Relaxed structures: P42/mnm IrO2(100) on Pn-3m SiC2N4(110)

9 cells of IrO2(100) on 2 of SiC2N4(110), with [001] along [1-10]; the film is strained by −0.9% and −1.0% in the plane and +1.4% along its normal. The learned potential PET-MAD placed the film on the substrate, for up to three pairs of terminations. DFT then relaxed up to 6 Å on each side of the interface, with the rest of the substrate held and the rest of the film rigid, and the same atoms of each slab alone.

The interface (32 C, 54 Ir, 64 N, 108 O and 16 Si atoms), relaxed in r2SCAN+rVV10:
274
Lattice="0 9.3895 0 -13.2788 0 0 0 0 46.08" pbc="T T F"
N -11.444 4.974 6.833
N -4.805 4.974 6.833
C -11.819 5.056 7.95
C -5.18 5.056 7.95
N -12.145 5.14 9.174
N -5.506 5.14 9.174
N -8.616 1.501 10.056
N -1.977 1.501 10.056
C -8.211 2.673 10.172
C -1.572 2.673 10.172
N -7.726 3.739 10.242
N -1.087 3.739 10.242
N -7.821 6.465 10.195
N -1.181 6.465 10.195
Si -6.686 5.148 10.278
Si -0.046 5.148 10.278
C -8.545 7.362 10.409
C -1.906 7.362 10.409
N -9.401 8.237 10.653
N -2.762 8.237 10.653
Si -9.59 0.442 10.807
Si -2.95 0.442 10.807
N -10.851 1.002 11.708
N -4.212 1.002 11.708
N -12.754 5.235 11.869
N -6.115 5.235 11.869
C -11.583 0.453 12.532
C -4.943 0.453 12.532
C -11.822 4.982 12.595
C -5.182 4.982 12.595
N -12.313 0 13.341
N -5.674 0 13.341
N -10.925 4.695 13.341
N -4.286 4.695 13.341
Si -6.639 0 14.707
Si 0 0 14.707
N -7.605 1.366 14.707
N -0.966 1.366 14.707
C -8.299 2.347 14.707
C -1.66 2.347 14.707
N -8.993 3.329 14.707
N -2.354 3.329 14.707
Si -9.959 4.695 14.707
Si -3.32 4.695 14.707
N -8.993 6.061 14.707
N -2.354 6.061 14.707
C -8.299 7.042 14.707
C -1.66 7.042 14.707
N -7.605 8.024 14.707
N -0.966 8.024 14.707
N -12.313 0 16.073
N -5.674 0 16.073
N -10.925 4.695 16.073
N -4.286 4.695 16.073
C -11.619 0 17.054
C -4.98 0 17.054
C -11.619 4.695 17.054
C -4.98 4.695 17.054
N -10.925 0 18.035
N -4.286 0 18.035
N -12.313 4.695 18.035
N -5.674 4.695 18.035
Si -9.959 0 19.401
Si -3.32 0 19.401
N -8.993 1.366 19.401
N -2.354 1.366 19.401
C -8.299 2.347 19.401
C -1.66 2.347 19.401
N -7.605 3.329 19.401
N -0.966 3.329 19.401
Si -6.639 4.695 19.401
Si 0 4.695 19.401
N -7.605 6.061 19.401
N -0.966 6.061 19.401
C -8.299 7.042 19.401
C -1.66 7.042 19.401
N -8.993 8.024 19.401
N -2.354 8.024 19.401
N -4.593 0.028 20.557
C -12.147 9.368 20.706
N -0.078 9.369 20.654
C -5.765 0.09 20.832
N -12.272 4.699 20.764
N -5.667 4.671 20.832
N -10.935 9.367 20.766
N -6.963 0.139 21.125
C -11.506 4.851 21.673
C -5.053 4.634 21.884
Si -0.841 0.169 22.183
N -2.314 8.729 22.26
N -1.146 1.813 22.383
N -10.687 4.999 22.557
Si -7.424 0.325 22.773
C -1.494 2.865 22.844
C -2.501 7.635 22.771
N -4.462 4.571 22.952
N -8.466 1.677 23.173
N -1.759 3.975 23.246
N -2.713 6.563 23.245
N -8.374 8.346 23.292
N -12.984 8.89 23.263
N -5.918 0.567 23.399
Si -2.997 4.997 23.797
C -8.851 2.575 23.861
C -8.816 7.44 23.926
Si -10.15 5.006 24.143
C -5.24 0.408 24.399
C -13.223 9.338 24.394
N -9.304 3.526 24.543
N -9.315 6.484 24.567
O -11.271 5.005 25.343
N -4.572 0.265 25.392
N -0.194 0.511 25.416
O -2.83 5.017 25.442
O -11.178 1.8 25.592
O -11.227 8.216 25.62
O -2.413 8.208 25.648
O -2.514 1.903 25.709
O -6.832 5.005 25.66
O -6.997 1.875 25.808
O -6.994 8.132 25.811
Ir -10.483 3.384 26.468
Ir -10.489 6.633 26.47
Ir -10.614 0.316 26.644
Ir -1.707 0.369 26.61
Ir -6.216 3.437 26.648
Ir -1.823 3.44 26.584
Ir -1.809 6.673 26.576
Ir -6.142 0.304 26.656
Ir -6.214 6.565 26.652
O -9.658 5.009 27.332
O -0.879 5.045 27.317
O -0.851 8.141 27.448
O -9.706 1.872 27.465
O -5.323 1.886 27.515
O -0.909 1.961 27.511
O -5.297 5.001 27.454
O -5.325 8.115 27.521
O -9.71 8.151 27.464
O -11.883 3.448 27.902
O -11.878 6.593 27.913
O -11.904 0.331 28.047
O -3.109 0.309 28.007
O -3.11 3.452 28.006
O -3.111 6.567 27.994
O -7.532 0.315 28.061
O -7.49 3.449 28.071
O -7.497 6.572 28.067
Ir -12.788 5.024 28.752
Ir -12.783 8.13 28.848
Ir -12.786 1.919 28.851
Ir -8.391 1.877 28.885
Ir -3.956 1.869 28.88
Ir -8.411 5.011 28.853
Ir -3.97 5.009 28.855
Ir -8.392 8.145 28.885
Ir -3.956 8.143 28.88
O -9.269 0.317 29.729
O -0.38 0.325 29.72
O -4.814 3.446 29.738
O -9.265 3.453 29.715
O -0.377 3.484 29.685
O -9.266 6.569 29.715
O -4.814 6.571 29.739
O -0.382 6.562 29.677
O -4.808 0.313 29.754
O -11.467 5.014 30.24
O -11.453 1.885 30.274
O -7.045 1.88 30.302
O -2.588 1.881 30.278
O -7.057 5.012 30.293
O -2.599 5.014 30.267
O -11.456 8.142 30.279
O -7.046 8.142 30.301
O -2.586 8.144 30.275
Ir -10.598 0.318 31.14
Ir -6.169 0.317 31.148
Ir -1.727 0.318 31.134
Ir -6.168 3.449 31.139
Ir -10.599 3.451 31.128
Ir -1.726 3.453 31.124
Ir -10.6 6.573 31.129
Ir -6.169 6.574 31.14
Ir -1.725 6.575 31.123
O -9.714 1.883 31.979
O -5.287 1.883 31.979
O -0.861 1.883 31.979
O -9.714 5.013 31.979
O -5.287 5.013 31.979
O -0.861 5.013 31.979
O -9.714 8.142 31.979
O -5.287 8.142 31.979
O -0.861 8.142 31.979
O -11.926 0.318 32.56
O -7.5 0.318 32.56
O -3.074 0.318 32.56
O -11.926 3.448 32.56
O -7.5 3.448 32.56
O -3.074 3.448 32.56
O -11.926 6.578 32.56
O -7.5 6.578 32.56
O -3.074 6.578 32.56
Ir -12.808 1.887 33.403
Ir -8.382 1.887 33.403
Ir -3.956 1.887 33.403
Ir -12.808 5.017 33.403
Ir -8.382 5.017 33.403
Ir -3.956 5.017 33.403
Ir -12.808 8.147 33.403
Ir -8.382 8.147 33.403
Ir -3.956 8.147 33.403
O -9.259 0.321 34.261
O -4.833 0.321 34.261
O -0.407 0.321 34.261
O -9.259 3.451 34.261
O -4.833 3.451 34.261
O -0.407 3.451 34.261
O -9.259 6.581 34.261
O -4.833 6.581 34.261
O -0.407 6.581 34.261
O -11.473 1.888 34.832
O -7.046 1.888 34.832
O -2.62 1.888 34.832
O -11.473 5.017 34.832
O -7.046 5.017 34.832
O -2.62 5.017 34.832
O -11.473 8.147 34.832
O -7.046 8.147 34.832
O -2.62 8.147 34.832
Ir -10.586 0.323 35.689
Ir -6.16 0.323 35.689
Ir -1.733 0.323 35.689
Ir -10.586 3.453 35.689
Ir -6.16 3.453 35.689
Ir -1.733 3.453 35.689
Ir -10.586 6.583 35.689
Ir -6.16 6.583 35.689
Ir -1.733 6.583 35.689
O -9.678 1.888 36.522
O -5.252 1.888 36.522
O -0.825 1.888 36.522
O -9.678 5.018 36.522
O -5.252 5.018 36.522
O -0.825 5.018 36.522
O -9.678 8.148 36.522
O -5.252 8.148 36.522
O -0.825 8.148 36.522
O -11.907 0.321 37.113
O -7.481 0.321 37.113
O -3.055 0.321 37.113
O -11.907 3.451 37.113
O -7.481 3.451 37.113
O -3.055 3.451 37.113
O -11.907 6.581 37.113
O -7.481 6.581 37.113
O -3.055 6.581 37.113
Ir -12.838 1.887 37.963
Ir -8.411 1.887 37.963
Ir -3.985 1.887 37.963
Ir -12.838 5.017 37.963
Ir -8.411 5.017 37.963
Ir -3.985 5.017 37.963
Ir -12.838 8.146 37.963
Ir -8.411 8.146 37.963
Ir -3.985 8.146 37.963
O -8.952 0.322 38.971
O -4.525 0.322 38.971
O -0.099 0.322 38.971
O -8.952 3.452 38.971
O -4.525 3.452 38.971
O -0.099 3.452 38.971
O -8.952 6.582 38.971
O -4.525 6.582 38.971
O -0.099 6.582 38.971

The slab of Pn-3m SiC2N4(110) alone (32 C, 64 N and 16 Si atoms), relaxed in r2SCAN+rVV10:
112
Lattice="0 9.3895 0 -13.2788 0 0 0 0 33.6" pbc="T T F"
N -11.444 4.974 7.09
N -4.805 4.974 7.09
C -11.819 5.056 8.206
C -5.18 5.056 8.206
N -12.145 5.14 9.431
N -5.506 5.14 9.431
N -8.616 1.501 10.312
N -1.977 1.501 10.312
C -8.211 2.673 10.428
C -1.572 2.673 10.428
N -7.726 3.739 10.499
N -1.087 3.739 10.499
Si -6.686 5.148 10.535
Si -0.046 5.148 10.535
N -7.821 6.465 10.451
N -1.181 6.465 10.451
C -8.545 7.362 10.665
C -1.906 7.362 10.665
N -9.401 8.237 10.91
N -2.762 8.237 10.91
Si -9.59 0.442 11.064
Si -2.95 0.442 11.064
N -10.851 1.002 11.965
N -4.212 1.002 11.965
N -12.754 5.235 12.125
N -6.115 5.235 12.125
C -11.583 0.453 12.789
C -4.943 0.453 12.789
C -11.822 4.982 12.851
C -5.182 4.982 12.851
N -12.313 0 13.597
N -5.674 0 13.597
N -10.925 4.695 13.597
N -4.286 4.695 13.597
Si -6.639 0 14.963
Si 0 0 14.963
N -7.605 1.366 14.963
N -0.966 1.366 14.963
C -8.299 2.347 14.963
C -1.66 2.347 14.963
N -8.993 3.329 14.963
N -2.354 3.329 14.963
Si -9.959 4.695 14.963
Si -3.32 4.695 14.963
N -8.993 6.061 14.963
N -2.354 6.061 14.963
C -8.299 7.042 14.963
C -1.66 7.042 14.963
N -7.605 8.024 14.963
N -0.966 8.024 14.963
N -12.313 0 16.329
N -5.674 0 16.329
N -10.925 4.695 16.329
N -4.286 4.695 16.329
C -11.619 0 17.31
C -4.98 0 17.31
C -11.619 4.695 17.31
C -4.98 4.695 17.31
N -10.925 0 18.292
N -4.286 0 18.292
N -12.313 4.695 18.292
N -5.674 4.695 18.292
Si -9.959 0 19.658
Si -3.32 0 19.658
N -8.993 1.366 19.658
N -2.354 1.366 19.658
C -8.299 2.347 19.658
C -1.66 2.347 19.658
N -7.605 3.329 19.658
N -0.966 3.329 19.658
Si -6.639 4.695 19.658
Si 0 4.695 19.658
N -7.605 6.061 19.658
N -0.966 6.061 19.658
C -8.299 7.042 19.658
C -1.66 7.042 19.658
N -8.993 8.024 19.658
N -2.354 8.024 19.658
N -10.944 0.018 21.029
N -12.302 4.659 21.035
N -5.662 4.717 21.033
N -4.308 9.359 21.027
C -5.232 0.51 21.582
C -11.375 5.181 21.603
C -11.934 9.072 21.623
C -4.697 4.356 21.653
N -6.181 1.02 22.127
N -10.423 5.669 22.161
N -12.937 8.738 22.213
N -3.719 3.996 22.27
N -8.88 7.55 23.35
N -7.699 2.901 23.354
Si -6.878 1.451 23.608
Si -9.743 6.131 23.64
N -1.871 7.873 23.594
N -1.518 3.207 23.715
C -8.403 8.586 23.732
Si -0.437 8.766 23.719
C -8.216 3.901 23.778
Si -2.969 4.078 23.789
C -1.177 2.063 23.927
C -2.237 6.756 23.886
N -7.937 0.244 24.114
N -0.774 0.959 24.183
N -8.723 4.914 24.203
N -2.669 5.681 24.215
N -5.68 1.671 24.8
N -10.95 6.413 24.808
C -11.825 7.254 24.823
C -4.838 2.544 24.858
N -12.701 8.086 24.909
N -3.998 3.409 24.975

The strained slab of P42/mnm IrO2(100) alone (54 Ir and 108 O atoms), relaxed in r2SCAN+rVV10:
162
Lattice="0 9.3895 0 -13.2788 0 0 0 0 26.88" pbc="T T F"
O -11.353 1.859 6.865
O -6.927 1.859 6.865
O -2.501 1.859 6.866
O -11.353 4.989 6.866
O -6.927 4.989 6.866
O -2.5 4.989 6.865
O -11.353 8.119 6.865
O -6.927 8.119 6.865
O -2.501 8.119 6.865
Ir -10.623 0.294 7.762
Ir -6.197 0.294 7.762
Ir -1.77 0.294 7.762
Ir -10.623 3.424 7.762
Ir -6.197 3.424 7.762
Ir -1.77 3.424 7.762
Ir -10.623 6.554 7.762
Ir -6.197 6.554 7.762
Ir -1.77 6.554 7.762
O -9.668 1.859 8.568
O -5.242 1.859 8.568
O -0.816 1.859 8.567
O -9.668 4.989 8.567
O -5.242 4.989 8.567
O -0.816 4.989 8.567
O -9.668 8.119 8.567
O -5.242 8.119 8.567
O -0.816 8.119 8.568
O -11.85 0.295 9.255
O -7.424 0.295 9.255
O -2.997 0.295 9.255
O -11.85 3.424 9.255
O -7.424 3.425 9.255
O -2.997 3.425 9.255
O -11.85 6.554 9.255
O -7.424 6.554 9.255
O -2.997 6.555 9.255
Ir -12.809 1.859 10.024
Ir -8.383 1.86 10.024
Ir -3.957 1.86 10.024
Ir -12.809 4.989 10.023
Ir -8.383 4.989 10.023
Ir -3.957 4.989 10.023
Ir -12.809 8.119 10.023
Ir -8.383 8.119 10.023
Ir -3.957 8.119 10.024
O -9.273 0.295 10.87
O -4.847 0.295 10.87
O -0.421 0.294 10.87
O -9.273 3.424 10.87
O -4.847 3.425 10.87
O -0.421 3.424 10.87
O -9.273 6.554 10.87
O -4.847 6.554 10.87
O -0.421 6.554 10.87
O -11.48 1.859 11.471
O -7.053 1.859 11.471
O -2.627 1.859 11.471
O -11.48 4.989 11.471
O -7.054 4.989 11.471
O -2.627 4.989 11.471
O -11.48 8.119 11.471
O -7.054 8.119 11.471
O -2.627 8.119 11.471
Ir -10.597 0.294 12.309
Ir -6.171 0.294 12.309
Ir -1.744 0.294 12.309
Ir -10.597 3.424 12.309
Ir -6.171 3.424 12.309
Ir -1.744 3.424 12.309
Ir -10.597 6.554 12.309
Ir -6.171 6.554 12.309
Ir -1.744 6.554 12.308
O -9.715 1.859 13.151
O -5.289 1.859 13.151
O -0.863 1.859 13.151
O -9.715 4.989 13.151
O -5.289 4.989 13.151
O -0.863 4.989 13.151
O -9.715 8.119 13.151
O -5.289 8.119 13.151
O -0.863 8.119 13.151
O -11.928 0.295 13.732
O -7.502 0.295 13.732
O -3.075 0.295 13.732
O -11.928 3.425 13.732
O -7.502 3.425 13.732
O -3.075 3.425 13.732
O -11.928 6.555 13.732
O -7.502 6.555 13.732
O -3.075 6.555 13.732
Ir -12.81 1.864 14.575
Ir -8.384 1.864 14.575
Ir -3.957 1.864 14.575
Ir -12.81 4.994 14.575
Ir -8.384 4.994 14.575
Ir -3.957 4.994 14.575
Ir -12.81 8.123 14.575
Ir -8.384 8.123 14.575
Ir -3.957 8.123 14.575
O -9.261 0.298 15.433
O -4.835 0.298 15.433
O -0.408 0.298 15.433
O -9.261 3.428 15.433
O -4.835 3.428 15.433
O -0.408 3.428 15.433
O -9.261 6.558 15.433
O -4.835 6.558 15.433
O -0.408 6.558 15.433
O -11.475 1.864 16.004
O -7.048 1.864 16.004
O -2.622 1.864 16.004
O -11.475 4.994 16.004
O -7.048 4.994 16.004
O -2.622 4.994 16.004
O -11.475 8.124 16.004
O -7.048 8.124 16.004
O -2.622 8.124 16.004
Ir -10.588 0.3 16.861
Ir -6.161 0.3 16.861
Ir -1.735 0.3 16.861
Ir -10.588 3.429 16.861
Ir -6.161 3.429 16.861
Ir -1.735 3.429 16.861
Ir -10.588 6.559 16.861
Ir -6.161 6.559 16.861
Ir -1.735 6.559 16.861
O -9.679 1.865 17.694
O -5.253 1.865 17.694
O -0.827 1.865 17.694
O -9.679 4.994 17.694
O -5.253 4.994 17.694
O -0.827 4.994 17.694
O -9.679 8.124 17.694
O -5.253 8.124 17.694
O -0.827 8.124 17.694
O -11.909 0.298 18.285
O -7.483 0.298 18.285
O -3.057 0.298 18.285
O -11.909 3.428 18.285
O -7.483 3.428 18.285
O -3.057 3.428 18.285
O -11.909 6.558 18.285
O -7.483 6.558 18.285
O -3.057 6.558 18.285
Ir -12.839 1.863 19.136
Ir -8.413 1.863 19.136
Ir -3.987 1.863 19.136
Ir -12.839 4.993 19.136
Ir -8.413 4.993 19.136
Ir -3.987 4.993 19.136
Ir -12.839 8.123 19.136
Ir -8.413 8.123 19.136
Ir -3.987 8.123 19.136
O -8.953 0.299 20.143
O -4.527 0.299 20.143
O -0.101 0.299 20.143
O -8.953 3.429 20.143
O -4.527 3.429 20.143
O -0.101 3.429 20.143
O -8.953 6.559 20.143
O -4.527 6.559 20.143
O -0.101 6.559 20.143
